Relaxed point defects in Ca3Mg6Si5 (P63/m)

Each is one defect in a periodic cell, named by the atoms that it adds and removes. Nearby atoms may have rearranged, and its site needn't be the most stable one. Unless it was free, the lattice is the bulk crystal's, which may come from another functional.

Si in place of one Mg atom (Ca48Mg95Si81, charge +2), relaxed in r2SCAN:
224
Lattice="-10.9753 -6.3366 -13.0605 -10.9753 -6.3366 13.0605 -18.2922 6.3366 0" pbc="T T T"
Mg -17.435 -3.681 -12.014
Si -29.255 -0.028 -11.842
Ca -16.105 -5.78 -9.778
Ca -12.505 -4.753 -9.785
Ca -19.82 -4.716 -9.796
Ca -29.884 -2.158 -9.793
Si -25.593 -2.118 -9.797
Ca -22.557 -2.135 -9.797
Si -18.254 -2.092 -9.797
Ca -27.094 0.513 -9.788
Si -18.279 -6.32 -7.722
Si -29.27 -0.024 -7.736
Si -21.944 0.011 -7.739
Si -29.262 -4.218 -7.566
Si -21.937 -4.213 -7.571
Si -14.622 -4.217 -7.556
Si -7.331 -4.216 -7.578
Mg -16.476 -8.343 -7.527
Mg -20.925 -6.886 -7.527
Mg -13.627 -6.899 -7.527
Mg -24.758 -3.753 -7.546
Mg -10.147 -3.822 -7.462
Mg -17.443 -3.746 -7.53
Mg -27.442 -2.021 -7.543
Mg -20.136 -2.001 -7.525
Mg -12.831 -2.004 -7.505
Mg -24.593 -0.559 -7.545
Mg -17.268 -0.553 -7.519
Mg -19.135 -8.916 -5.5
Si -14.63 -8.446 -5.484
Mg -22.956 -5.759 -5.536
Mg -15.648 -5.778 -5.519
Mg -27.418 -4.308 -5.532
Mg -20.097 -4.313 -5.527
Mg -12.799 -4.323 -5.512
Mg -30.097 -2.564 -5.53
Mg -22.782 -2.561 -5.534
Mg -15.475 -2.582 -5.505
Mg -8.145 -2.584 -5.524
Si -25.602 -2.102 -5.503
Si -18.288 -2.108 -5.491
Si -10.975 -2.108 -5.506
Mg -26.6 0.56 -5.524
Mg -19.29 0.575 -5.527
Mg -23.751 2.024 -5.536
Si -25.612 -6.325 -5.344
Si -18.299 -6.34 -5.318
Si -10.966 -6.318 -5.336
Si -21.939 0.01 -5.336
Si -14.631 -0.003 -5.331
Ca -24.097 -7.92 -3.307
Ca -16.75 -7.941 -3.251
Ca -27.79 -6.874 -3.294
Ca -20.471 -6.851 -3.257
Ca -13.137 -6.869 -3.257
Ca -32.296 -4.187 -3.261
Si -29.257 -4.214 -3.264
Ca -24.983 -4.157 -3.292
Si -21.952 -4.209 -3.267
Ca -17.677 -4.188 -3.262
Si -14.64 -4.226 -3.254
Ca -10.349 -4.195 -3.267
Si -7.309 -4.216 -3.271
Ca -27.712 -1.59 -3.268
Ca -20.396 -1.591 -3.268
Ca -13.089 -1.603 -3.255
Ca -5.766 -1.604 -3.28
Ca -24.103 -0.519 -3.273
Ca -16.796 -0.53 -3.263
Ca -9.475 -0.53 -3.275
Si -18.282 2.127 -3.267
Ca -21.322 2.157 -3.272
Ca -14.017 2.152 -3.262
Si -18.321 -10.545 -3.237
Si -32.915 -6.334 -1.203
Si -25.63 -6.291 -1.243
Si -18.331 -6.333 -1.188
Si -10.967 -6.328 -1.201
Si -21.937 0.027 -1.204
Si -14.625 0.006 -1.201
Si -7.314 -0.002 -1.223
Mg -27.446 -4.271 -1.057
Mg -23.802 -10.658 -1.028
Mg -26.449 -8.867 -1.014
Mg -19.092 -8.914 -0.951
Si -29.262 -8.444 -1.05
Si -14.632 -8.447 -1.027
Mg -37.581 -5.775 -1.006
Mg -30.267 -5.772 -1.008
Mg -15.649 -5.78 -0.985
Mg -22.988 -5.718 -1.018
Mg -34.721 -4.321 -0.99
Mg -20.114 -4.287 -1.021
Mg -12.781 -4.317 -1
Mg -30.098 -2.562 -0.992
Mg -15.471 -2.571 -1
Mg -8.148 -2.582 -1.026
Mg -22.788 -2.543 -1.011
Si -25.601 -2.1 -1.045
Si -18.289 -2.104 -1.041
Si -10.962 -2.102 -1.04
Si -3.648 -2.085 -1.038
Mg -26.609 0.57 -1.001
Mg -19.285 0.574 -1.014
Mg -11.971 0.567 -1.009
Mg -4.665 0.565 -1.029
Mg -23.756 2.03 -1.005
Mg -16.437 2.023 -1.007
Mg -9.115 2.022 -1.014
Mg -19.121 3.774 -1
Si -14.629 4.232 -1.038
Si -22.193 -8.409 -0.859
Mg -21.111 -10.154 0.985
Mg -16.463 -8.357 1.038
Mg -31.113 -8.342 0.995
Mg -35.571 -6.905 1.01
Mg -28.22 -6.912 0.968
Mg -13.614 -6.892 1.012
Mg -20.946 -6.841 0.985
Si -29.221 -4.244 1.04
Si -21.946 -4.207 1.03
Si -14.625 -4.222 1.041
Si -7.303 -4.212 1.039
Mg -32.072 -3.76 1.012
Mg -24.748 -3.802 0.953
Mg -10.113 -3.754 1.005
Mg -17.449 -3.749 1.009
Mg -27.432 -2.025 1.013
Mg -20.132 -1.994 1
Mg -12.81 -2.007 1.003
Mg -5.48 -2.003 1.012
Mg -24.599 -0.556 1.006
Mg -17.277 -0.553 0.999
Mg -2.625 -0.561 1.011
Mg -9.924 -0.533 0.98
Si -18.284 2.114 1.035
Si -10.954 2.117 1.034
Mg -21.098 2.579 0.998
Mg -13.779 2.572 0.999
Mg -16.464 4.308 1.016
Si -25.503 -10.447 1.074
Si -25.447 -6.539 1.102
Si -36.583 -4.231 1.053
Si -23.723 -8.471 1.168
Si -32.921 -6.329 1.201
Si -18.289 -6.339 1.213
Si -29.25 -0.002 1.2
Si -21.951 0.009 1.2
Si -14.625 0.001 1.201
Si -7.232 0.058 1.181
Si -22.094 -8.444 3.116
Ca -18.964 -8.486 3.243
Si -25.604 -2.153 3.243
Ca -26.195 -8.477 3.301
Ca -30.739 -5.8 3.261
Ca -23.438 -5.763 3.263
Ca -16.115 -5.798 3.257
Ca -27.126 -4.772 3.252
Ca -34.467 -4.726 3.264
Ca -19.833 -4.7 3.259
Ca -12.502 -4.719 3.262
Si -32.906 -2.112 3.263
Ca -29.859 -2.143 3.265
Ca -22.57 -2.127 3.258
Si -18.288 -2.103 3.263
Ca -15.248 -2.135 3.262
Si -10.941 -2.098 3.266
Ca -7.909 -2.123 3.266
Si -3.654 -2.097 3.266
Ca -27.088 0.537 3.264
Ca -19.781 0.544 3.264
Ca -12.452 0.54 3.261
Ca -23.488 1.624 3.262
Ca -16.174 1.609 3.257
Si -25.597 -6.324 5.33
Si -18.288 -6.343 5.296
Si -29.253 0.006 5.333
Si -21.949 0.012 5.331
Si -14.627 0.009 5.318
Mg -16.48 -8.361 5.499
Mg -13.614 -6.896 5.517
Si -29.249 -4.222 5.488
Si -21.949 -4.211 5.496
Si -14.63 -4.218 5.489
Si -7.308 -4.214 5.499
Mg -32.072 -3.754 5.514
Mg -17.458 -3.753 5.512
Mg -10.119 -3.752 5.523
Mg -24.768 -3.747 5.524
Mg -27.447 -2.025 5.516
Mg -20.138 -2.004 5.518
Mg -12.819 -2.003 5.531
Mg -24.593 -0.553 5.537
Mg -17.278 -0.552 5.522
Mg -21.106 2.585 5.528
Mg -20.92 -6.827 5.616
Mg -15.642 -5.778 7.51
Mg -27.415 -4.313 7.539
Mg -20.111 -4.291 7.547
Mg -12.784 -4.32 7.525
Mg -30.097 -2.57 7.528
Mg -22.796 -2.564 7.544
Mg -15.479 -2.568 7.516
Mg -26.623 0.568 7.532
Mg -19.301 0.566 7.521
Mg -23.758 2.028 7.536
Si -14.636 -8.443 7.553
Mg -22.967 -5.748 7.555
Si -25.609 -2.105 7.567
Si -18.296 -2.108 7.557
Si -10.976 -2.109 7.586
Si -18.313 -6.333 7.695
Si -10.974 -6.33 7.735
Si -21.953 0.01 7.733
Ca -13.136 -6.874 9.79
Si -21.948 -4.216 9.792
Ca -17.676 -4.187 9.78
Si -14.646 -4.218 9.806
Ca -10.386 -4.201 9.816
Ca -27.717 -1.599 9.8
Ca -20.404 -1.599 9.794
Ca -24.118 -0.524 9.8
Si -10.976 -6.312 11.877
Mg -22.787 -2.572 12.052

One Mg vacancy (Ca48Mg95Si80, charge -2), relaxed in r2SCAN:
223
Lattice="-10.9753 -6.3366 -13.0605 -10.9753 -6.3366 13.0605 -18.2922 6.3366 0" pbc="T T T"
Mg -17.453 -3.803 -12.084
Si -14.715 -4.33 -12.018
Si -10.997 -6.303 -11.857
Ca -16.141 -5.815 -9.801
Ca -19.846 -4.728 -9.802
Ca -12.538 -4.663 -9.834
Ca -29.899 -2.126 -9.797
Si -25.624 -2.103 -9.794
Ca -22.582 -2.138 -9.795
Si -18.278 -2.117 -9.807
Ca -27.121 0.561 -9.798
Si -18.299 -6.329 -7.734
Si -10.989 -6.322 -7.738
Si -21.954 -0.003 -7.729
Mg -13.637 -6.888 -7.555
Si -29.275 -4.224 -7.57
Si -21.956 -4.224 -7.572
Si -14.632 -4.215 -7.58
Mg -17.436 -3.744 -7.572
Mg -20.133 -2.022 -7.551
Mg -17.273 -0.576 -7.568
Si -25.595 2.111 -7.551
Mg -16.495 -8.358 -7.537
Mg -20.952 -6.899 -7.539
Mg -24.779 -3.756 -7.538
Mg -10.118 -3.745 -7.534
Mg -27.473 -2.008 -7.534
Mg -12.809 -2.024 -7.545
Mg -24.609 -0.559 -7.529
Mg -19.142 -8.923 -5.518
Si -14.644 -8.452 -5.501
Mg -22.958 -5.779 -5.522
Mg -15.649 -5.774 -5.54
Mg -27.428 -4.324 -5.521
Mg -20.104 -4.321 -5.529
Mg -12.789 -4.322 -5.531
Mg -30.122 -2.587 -5.522
Mg -22.791 -2.587 -5.517
Mg -15.476 -2.584 -5.531
Mg -8.156 -2.584 -5.502
Si -25.619 -2.118 -5.491
Si -18.291 -2.12 -5.505
Si -10.982 -2.121 -5.468
Mg -19.295 0.547 -5.535
Mg -26.622 0.56 -5.518
Mg -23.759 2.012 -5.518
Si -25.611 -6.342 -5.333
Si -18.298 -6.344 -5.333
Si -29.274 -0.011 -5.332
Si -21.951 -0.007 -5.327
Si -14.637 -0.007 -5.347
Ca -24.041 -7.95 -3.253
Ca -16.75 -7.946 -3.271
Ca -20.468 -6.879 -3.265
Ca -13.146 -6.874 -3.271
Si -36.581 -4.235 -3.277
Ca -32.32 -4.203 -3.27
Si -29.283 -4.228 -3.266
Ca -24.993 -4.21 -3.261
Si -21.957 -4.233 -3.267
Ca -17.684 -4.201 -3.265
Si -14.642 -4.224 -3.27
Ca -10.367 -4.202 -3.265
Si -7.324 -4.228 -3.26
Ca -27.735 -1.621 -3.259
Ca -20.412 -1.622 -3.264
Ca -13.096 -1.611 -3.267
Ca -5.774 -1.611 -3.252
Ca -24.117 -0.542 -3.264
Ca -16.801 -0.543 -3.272
Ca -9.49 -0.534 -3.259
Ca -21.331 2.131 -3.264
Si -18.293 2.104 -3.265
Ca -14.029 2.135 -3.271
Ca -27.759 -6.877 -3.25
Si -32.937 -6.334 -1.2
Si -25.61 -6.327 -1.237
Si -18.28 -6.334 -1.207
Si -10.984 -6.339 -1.201
Si -21.957 -0.021 -1.2
Si -14.643 -0.002 -1.202
Si -7.327 -0.006 -1.196
Si -21.879 -8.448 -1.074
Mg -19.161 -8.908 -1.024
Si -29.273 -8.447 -1.034
Si -14.648 -8.444 -1.046
Mg -37.616 -5.765 -0.991
Mg -30.283 -5.774 -1.007
Mg -15.641 -5.775 -1.016
Mg -20.126 -4.357 -0.994
Mg -34.758 -4.318 -1.01
Mg -12.799 -4.322 -1.01
Mg -30.125 -2.583 -1.006
Mg -22.804 -2.612 -1.008
Mg -15.489 -2.58 -1.003
Mg -8.174 -2.576 -0.994
Si -25.621 -2.101 -1.043
Si -18.305 -2.116 -1.036
Si -10.996 -2.118 -1.037
Mg -26.62 0.556 -1.012
Mg -19.306 0.554 -1.005
Mg -11.992 0.56 -1.007
Mg -4.664 0.565 -1.011
Mg -23.764 2.008 -1.006
Mg -16.455 2.017 -1.005
Mg -9.135 2.016 -1.001
Mg -19.148 3.762 -1.005
Si -21.963 4.205 -1.044
Si -14.647 4.226 -1.036
Mg -26.377 -8.866 -0.877
Mg -23.001 -5.884 -0.905
Mg -27.399 -4.348 -0.943
Mg -23.715 -10.522 -0.817
Si -18.301 -10.556 1.041
Mg -21.16 -10.016 1.034
Mg -31.112 -8.355 1.011
Mg -16.504 -8.349 0.993
Mg -35.595 -6.888 1.009
Mg -28.291 -6.88 1.011
Mg -13.643 -6.903 1.006
Si -29.315 -4.211 1.044
Si -14.643 -4.229 1.039
Mg -32.102 -3.758 1.002
Mg -17.465 -3.778 0.997
Mg -10.147 -3.766 1.004
Mg -24.799 -3.747 1.012
Mg -27.471 -2.021 1.01
Mg -20.155 -2.036 1.009
Mg -12.837 -2.023 1.008
Mg -5.519 -2.015 0.999
Mg -24.612 -0.566 1.005
Mg -17.301 -0.568 1.012
Mg -9.999 -0.575 1.015
Mg -2.681 -0.557 1.006
Si -25.619 2.104 1.038
Si -18.301 2.112 1.041
Si -10.989 2.108 1.042
Mg -21.12 2.572 1.007
Mg -13.806 2.582 1.008
Mg -16.503 4.34 1
Mg -21.01 -6.972 1.051
Si -25.681 -6.267 1.149
Si -21.966 -4.244 1.051
Si -32.94 -6.344 1.202
Si -18.327 -6.344 1.196
Si -10.993 -6.339 1.203
Si -21.96 -0.009 1.204
Si -14.648 0 1.201
Si -7.364 -0.029 1.204
Ca -26.128 -8.478 3.127
Ca -23.457 -5.9 3.201
Ca -27.155 -4.735 3.239
Ca -18.893 -8.471 3.289
Si -14.649 -8.446 3.27
Ca -30.78 -5.808 3.267
Ca -16.147 -5.803 3.268
Ca -19.852 -4.756 3.268
Ca -34.479 -4.73 3.266
Ca -12.534 -4.737 3.268
Ca -22.584 -2.158 3.269
Ca -29.904 -2.139 3.269
Si -25.621 -2.098 3.272
Si -18.3 -2.123 3.265
Ca -15.262 -2.139 3.266
Si -10.994 -2.122 3.268
Ca -7.95 -2.147 3.265
Ca -27.12 0.534 3.268
Ca -19.799 0.528 3.267
Ca -12.483 0.53 3.267
Ca -23.511 1.596 3.264
Ca -16.189 1.612 3.264
Si -21.963 4.203 3.268
Si -21.864 -8.464 3.378
Si -25.605 -6.353 5.304
Si -10.986 -6.339 5.338
Si -21.962 -0.007 5.326
Si -14.644 0.004 5.325
Si -18.28 -6.322 5.351
Mg -16.482 -8.347 5.543
Mg -20.924 -6.922 5.531
Mg -13.638 -6.895 5.533
Si -29.273 -4.226 5.49
Si -21.958 -4.24 5.487
Si -14.638 -4.221 5.496
Si -7.329 -4.226 5.494
Mg -32.091 -3.759 5.529
Mg -24.767 -3.781 5.5
Mg -17.452 -3.752 5.527
Mg -10.148 -3.761 5.526
Mg -27.464 -2.022 5.519
Mg -20.152 -2.027 5.527
Mg -12.834 -2.019 5.527
Mg -24.618 -0.567 5.521
Mg -17.295 -0.562 5.528
Mg -21.123 2.575 5.516
Mg -22.958 -5.786 7.531
Mg -27.425 -4.326 7.527
Mg -20.103 -4.328 7.537
Mg -12.795 -4.315 7.549
Mg -30.113 -2.578 7.549
Mg -22.798 -2.589 7.527
Mg -26.624 0.558 7.545
Mg -19.304 0.56 7.544
Mg -23.77 2.006 7.536
Si -14.633 -8.45 7.58
Mg -15.642 -5.767 7.556
Mg -15.476 -2.587 7.557
Si -25.619 -2.125 7.562
Si -18.299 -2.117 7.572
Si -10.981 -2.114 7.558
Si -10.983 -6.335 7.742
Si -21.955 -0.012 7.729
Si -18.289 -6.341 7.754
Ca -13.152 -6.838 9.819
Si -21.964 -4.224 9.8
Ca -17.657 -4.195 9.815
Si -14.626 -4.197 9.807
Ca -10.377 -4.174 9.82
Ca -27.732 -1.603 9.807
Ca -20.413 -1.609 9.8
Ca -24.118 -0.543 9.791
Si -10.999 -6.329 11.866
Mg -22.804 -2.575 12.062

One Ca vacancy (Ca47Mg96Si80, charge -2), relaxed in r2SCAN:
223
Lattice="-10.9753 -6.3366 -13.0605 -10.9753 -6.3366 13.0605 -18.2922 6.3366 0" pbc="T T T"
Mg -17.442 -3.766 -12.058
Si -29.287 -0.024 -11.905
Ca -16.121 -5.809 -9.794
Ca -12.472 -4.77 -9.796
Ca -19.836 -4.73 -9.796
Si -25.573 -2.19 -9.796
Ca -29.863 -2.097 -9.795
Ca -22.572 -2.147 -9.794
Si -18.287 -2.115 -9.795
Si -18.29 -6.34 -7.733
Mg -10.032 -3.862 -7.679
Si -29.285 -0.02 -7.687
Si -21.978 -0.007 -7.732
Si -29.257 -4.224 -7.577
Si -21.941 -4.228 -7.566
Si -14.63 -4.232 -7.572
Mg -24.772 -3.753 -7.56
Mg -27.427 -1.954 -7.64
Mg -12.788 -2.047 -7.556
Mg -24.677 -0.535 -7.629
Mg -16.475 -8.359 -7.539
Mg -20.943 -6.898 -7.537
Mg -13.63 -6.905 -7.535
Mg -17.445 -3.762 -7.538
Mg -20.144 -2.014 -7.531
Mg -17.28 -0.569 -7.538
Si -25.565 2.13 -7.535
Mg -27.403 -4.297 -5.554
Mg -12.745 -4.341 -5.562
Mg -30.087 -2.56 -5.551
Mg -19.125 -8.923 -5.523
Mg -22.956 -5.777 -5.526
Mg -15.63 -5.78 -5.523
Mg -20.101 -4.325 -5.524
Mg -22.801 -2.562 -5.547
Mg -15.458 -2.585 -5.528
Mg -8.152 -2.593 -5.542
Si -32.925 -2.123 -5.492
Si -25.611 -2.1 -5.519
Si -18.285 -2.121 -5.493
Si -10.957 -2.144 -5.516
Mg -26.614 0.563 -5.533
Mg -19.287 0.555 -5.519
Mg -23.759 2.012 -5.519
Si -25.606 -6.344 -5.324
Si -18.287 -6.343 -5.331
Si -29.263 -0.01 -5.287
Si -21.936 0 -5.33
Si -14.627 -0.003 -5.328
Ca -24.054 -7.954 -3.255
Ca -16.745 -7.95 -3.265
Ca -27.763 -6.871 -3.27
Ca -20.448 -6.883 -3.256
Ca -13.128 -6.872 -3.26
Si -36.58 -4.228 -3.287
Ca -32.296 -4.203 -3.27
Si -29.257 -4.228 -3.266
Ca -24.987 -4.199 -3.276
Si -21.947 -4.227 -3.267
Ca -17.667 -4.206 -3.265
Si -14.629 -4.226 -3.265
Ca -10.351 -4.209 -3.26
Ca -27.718 -1.608 -3.262
Ca -20.403 -1.611 -3.266
Ca -13.079 -1.617 -3.274
Ca -5.769 -1.613 -3.264
Ca -24.107 -0.534 -3.267
Ca -16.788 -0.535 -3.264
Ca -9.472 -0.546 -3.277
Ca -21.32 2.134 -3.263
Si -18.281 2.109 -3.265
Ca -14.013 2.137 -3.257
Si -25.606 2.109 -3.244
Si -32.911 -6.333 -1.201
Si -25.601 -6.337 -1.204
Si -18.281 -6.343 -1.198
Si -29.256 -0.004 -1.189
Si -21.943 -0.007 -1.199
Si -14.63 -0.005 -1.207
Si -7.31 -0.002 -1.201
Mg -23.721 -10.676 -0.971
Mg -26.435 -8.919 -0.999
Mg -19.131 -8.928 -0.985
Si -29.261 -8.453 -1.04
Si -21.934 -8.476 -1.017
Mg -37.588 -5.774 -1
Mg -30.261 -5.781 -1.014
Mg -22.941 -5.803 -1.004
Mg -15.63 -5.781 -1.009
Mg -34.736 -4.324 -1.015
Mg -27.418 -4.326 -1.012
Mg -20.096 -4.331 -1.003
Mg -12.782 -4.325 -1.005
Mg -30.107 -2.583 -1.004
Mg -22.787 -2.589 -1.006
Mg -15.472 -2.581 -1.004
Mg -8.153 -2.583 -1.002
Si -32.911 -2.114 -1.046
Si -25.604 -2.118 -1.038
Si -18.293 -2.116 -1.04
Si -10.973 -2.114 -1.037
Mg -26.604 0.559 -1.006
Mg -19.287 0.566 -1.003
Mg -11.98 0.56 -1.007
Mg -4.652 0.557 -1.01
Mg -23.756 2.013 -1.007
Mg -16.429 2.04 -0.977
Mg -9.128 2.013 -1.009
Mg -19.115 3.781 -0.975
Si -21.951 4.218 -1.042
Si -14.638 4.24 -1.014
Si -25.604 -10.573 1.043
Mg -31.118 -8.352 1.003
Mg -23.763 -8.385 1.028
Mg -16.486 -8.367 0.984
Mg -28.257 -6.906 1.009
Mg -20.936 -6.934 1.018
Mg -13.627 -6.91 1.01
Si -36.54 -4.212 1.007
Si -29.263 -4.235 1.041
Si -21.943 -4.238 1.04
Si -14.626 -4.234 1.041
Mg -32.092 -3.775 1.002
Mg -24.76 -3.777 1
Mg -17.446 -3.77 1.005
Mg -10.127 -3.768 1.005
Mg -27.452 -2.026 1.007
Mg -20.135 -2.024 1.008
Mg -12.818 -2.023 1.01
Mg -5.498 -2.024 1.011
Mg -24.597 -0.569 1.008
Mg -17.287 -0.564 1.008
Mg -9.969 -0.563 1.008
Mg -2.657 -0.57 1.006
Si -25.602 2.104 1.046
Si -18.281 2.108 1.049
Si -10.965 2.104 1.038
Mg -21.094 2.576 1.01
Mg -13.794 2.581 1.026
Mg -21.005 -10.202 1.142
Mg -35.651 -6.873 1.098
Mg -16.449 4.382 1.113
Si -25.599 -6.358 1.2
Si -32.953 -6.346 1.202
Si -18.289 -6.346 1.207
Si -29.265 -0.008 1.212
Si -21.946 -0.005 1.204
Si -14.632 -0.013 1.195
Si -7.316 -0.007 1.203
Ca -26.215 -8.493 3.266
Ca -18.892 -8.544 3.266
Si -21.942 -8.446 3.265
Ca -30.777 -5.809 3.266
Ca -23.44 -5.813 3.266
Ca -16.124 -5.82 3.266
Ca -34.53 -4.728 3.264
Ca -27.15 -4.745 3.264
Ca -19.833 -4.747 3.264
Ca -12.518 -4.736 3.264
Ca -29.886 -2.151 3.266
Si -32.924 -2.13 3.265
Si -25.602 -2.127 3.265
Ca -22.561 -2.148 3.266
Si -18.29 -2.124 3.266
Ca -15.249 -2.145 3.266
Si -10.973 -2.116 3.265
Ca -7.932 -2.145 3.266
Ca -27.096 0.524 3.266
Ca -19.776 0.535 3.266
Ca -12.479 0.546 3.267
Ca -23.491 1.603 3.264
Ca -16.174 1.594 3.265
Si -21.948 4.215 3.265
Si -25.597 -6.354 5.331
Si -18.288 -6.343 5.324
Si -29.264 -0.005 5.319
Si -21.945 -0.002 5.326
Si -14.631 -0.01 5.336
Mg -16.486 -8.366 5.548
Mg -20.934 -6.933 5.513
Mg -13.625 -6.909 5.522
Si -29.263 -4.231 5.492
Si -21.944 -4.234 5.493
Si -14.627 -4.229 5.491
Mg -32.095 -3.772 5.524
Mg -24.762 -3.773 5.525
Mg -17.449 -3.767 5.521
Mg -10.13 -3.764 5.521
Mg -27.454 -2.025 5.525
Mg -20.137 -2.023 5.525
Mg -12.819 -2.022 5.522
Mg -24.595 -0.569 5.525
Mg -17.285 -0.563 5.524
Si -25.603 2.108 5.486
Mg -21.096 2.58 5.515
Mg -22.944 -5.803 7.532
Mg -15.632 -5.781 7.537
Mg -27.417 -4.328 7.539
Mg -20.095 -4.332 7.531
Mg -12.781 -4.326 7.533
Mg -30.105 -2.587 7.539
Mg -22.784 -2.593 7.541
Mg -15.469 -2.584 7.539
Mg -26.605 0.558 7.535
Mg -19.289 0.566 7.531
Mg -23.755 2.012 7.535
Si -32.91 -2.117 7.574
Si -25.603 -2.122 7.566
Si -18.291 -2.12 7.567
Si -10.972 -2.119 7.565
Si -18.282 -6.345 7.727
Si -29.257 -0.008 7.718
Si -21.944 -0.011 7.728
Ca -13.129 -6.872 9.788
Si -21.948 -4.228 9.797
Ca -17.667 -4.206 9.792
Si -14.629 -4.226 9.794
Ca -10.35 -4.21 9.787
Ca -27.718 -1.609 9.792
Ca -20.403 -1.612 9.798
Ca -24.107 -0.535 9.795
Si -29.262 -0.007 11.814
Mg -22.804 -2.559 12.081
